Relaxed surfaces of SbTeS2Tl3 (Cm)

Miller indices refer to the conventional cell with roughly a = 7.5 Å, b = 9.7 Å, c = 6.4 Å, beta = 114.0°. A slab's termination, or an adsorbate's site, needn't be the most stable one. Unless it was free, the lattice is the bulk crystal's, which may come from another functional.

A (110) slab (6 S, 3 Sb, 3 Te and 9 Tl atoms), relaxed in r2SCAN+rVV10 with the first 7 atoms held:
21
Lattice="6.3137 0 0 1.5373 5.9667 0 0 0 29.4132" pbc="T T F"
Tl 3.888 2.975 12.801
Sb 7.712 5.948 13.983
S 1.026 3.545 14.074
Te 4.22 5.819 14.168
S 5.802 0.724 16.27
Tl 2.351 2.115 16.366
Tl 5.6 4.113 16.612
Tl 5.055 0.781 7.112
Te 5.801 3.736 8.407
Sb 2.978 3.971 8.384
S 2.613 1.557 8.534
S 2.613 4.7 10.67
Tl 5.477 5.932 10.776
Tl 0.822 2.094 10.959
Tl 2.375 5.064 18.42
Sb 4.605 2.059 19.639
Te 1.148 2.004 19.716
S 5.83 5.595 19.738
S 4.268 2.729 21.921
Tl 2.509 0.188 22.082
Tl 6.976 4.065 22.059

A (010) slab (6 S, 3 Sb, 3 Te and 9 Tl atoms), relaxed in r2SCAN+rVV10:
21
Lattice="6.3137 0 0 3.0746 6.8316 0 0 0 30.4119" pbc="T T F"
Tl 3.802 1.308 7.945
S 1.005 1.489 8.692
Te 4.083 3.752 9.945
Sb 7.583 3.371 10.164
Tl 5.518 0.404 10.762
Tl 5.485 6.152 12.079
S 1.124 2.103 12.26
Tl 4.003 2.776 13.141
S 2.709 5.445 13.348
Te 2.787 0.208 15.206
Sb 6.29 0.151 15.206
Tl 7.098 3.891 15.206
S 2.709 5.445 17.063
Tl 4.003 2.776 17.271
S 1.124 2.103 18.152
Tl 5.485 6.152 18.333
Tl 5.518 0.404 19.65
Sb 7.583 3.371 20.248
Te 4.083 3.752 20.467
S 1.005 1.489 21.72
Tl 3.802 1.308 22.466

A (100) slab (8 S, 4 Sb, 4 Te and 12 Tl atoms), relaxed in r2SCAN+rVV10 with the first 11 atoms held:
28
Lattice="6.3137 0 0 0 9.7844 0 0 0 27.8534" pbc="T T F"
Tl 3.888 1.778 11.348
Tl 3.888 8.006 11.348
S 1.026 2.974 12.066
S 1.026 6.81 12.066
Tl 5.6 4.892 13.822
Sb 6.174 0 14.032
Te 2.682 0 14.257
Tl 2.351 3.114 14.764
Tl 2.351 6.671 14.764
S 5.802 1.918 15.482
S 5.802 7.866 15.482
Sb 2.908 0 7.204
Te 5.738 0 7.37
Tl 5.285 3.081 8.025
Tl 5.285 6.704 8.025
S 2.558 1.927 8.654
S 2.558 7.857 8.654
Tl 0.809 0 10.365
Sb 1.393 4.892 10.599
Te 4.228 4.892 10.82
Tl 3.961 0 17.23
Sb 4.508 4.892 17.361
Te 1.06 4.892 17.529
Tl 0.579 1.864 18.254
Tl 0.579 7.92 18.254
S 4.161 2.995 18.832
S 4.161 6.789 18.832
Tl 2.618 4.892 20.443

A (130) slab (8 S, 4 Sb, 4 Te and 12 Tl atoms), relaxed in r2SCAN+rVV10 with the first 14 atoms held:
28
Lattice="6.3137 0 0 -1.7018 11.3553 0 0 0 28.8496" pbc="T T F"
S 2.563 4 11.531
S 1.026 0.463 12.05
Sb 2.935 6.135 12.638
Te -0.557 5.932 12.734
Tl 3.888 1.625 12.82
Tl 0.649 9.323 13.087
Tl 0.823 3.242 14.019
S 4.1 9.19 14.475
S 2.563 5.653 14.993
Sb 4.472 11.326 15.581
Te 0.981 11.123 15.678
Tl -0.888 6.816 15.763
Tl 3.888 3.158 16.03
Tl 2.361 8.432 16.962
Tl 2.174 9.328 8.364
S -0.576 9.794 9.003
Te 4.225 0.869 9.63
Sb 1.361 0.742 9.651
Tl 5.173 4.089 10.088
Tl 3.831 9.59 11.363
S 0.986 2.905 17.299
S 4.129 10.682 17.893
Te 4.059 5.243 18.635
Tl 2.131 0.486 18.715
Sb 1.221 4.91 18.689
Tl 5.29 2.085 19.324
S 0.978 3.813 20.815
Tl 3.747 4.201 21.595

A (110) slab (8 S, 4 Sb, 4 Te and 12 Tl atoms), relaxed in r2SCAN+rVV10 with the first 10 atoms held:
28
Lattice="6.3137 0 0 1.5373 5.9667 0 0 0 35.0146" pbc="T T F"
Sb 7.712 5.948 13.983
S 1.026 3.545 14.074
Te 4.22 5.819 14.168
S 5.802 0.724 16.27
Tl 2.351 2.115 16.366
Tl 5.6 4.113 16.612
Tl 2.351 5.031 18.403
Sb 4.637 2.037 19.585
S 5.802 5.601 19.676
Te 1.145 1.908 19.769
Tl 5.031 0.785 7.101
Te 5.772 3.749 8.392
Sb 2.948 3.973 8.38
S 2.593 1.559 8.532
S 2.586 4.704 10.666
Tl 5.454 5.923 10.779
Tl 0.789 2.095 10.951
Tl 3.845 2.967 12.8
S 4.272 2.774 21.874
Tl 7.183 4.2 21.943
Tl 2.552 0.192 22.228
Tl 5.65 1.169 24.011
Sb 3.098 4.121 25.236
S 2.788 1.69 25.339
Te 5.956 4.076 25.302
S 2.757 4.787 27.518
Tl 3.923 0.158 27.657
Tl 0.994 2.253 27.668
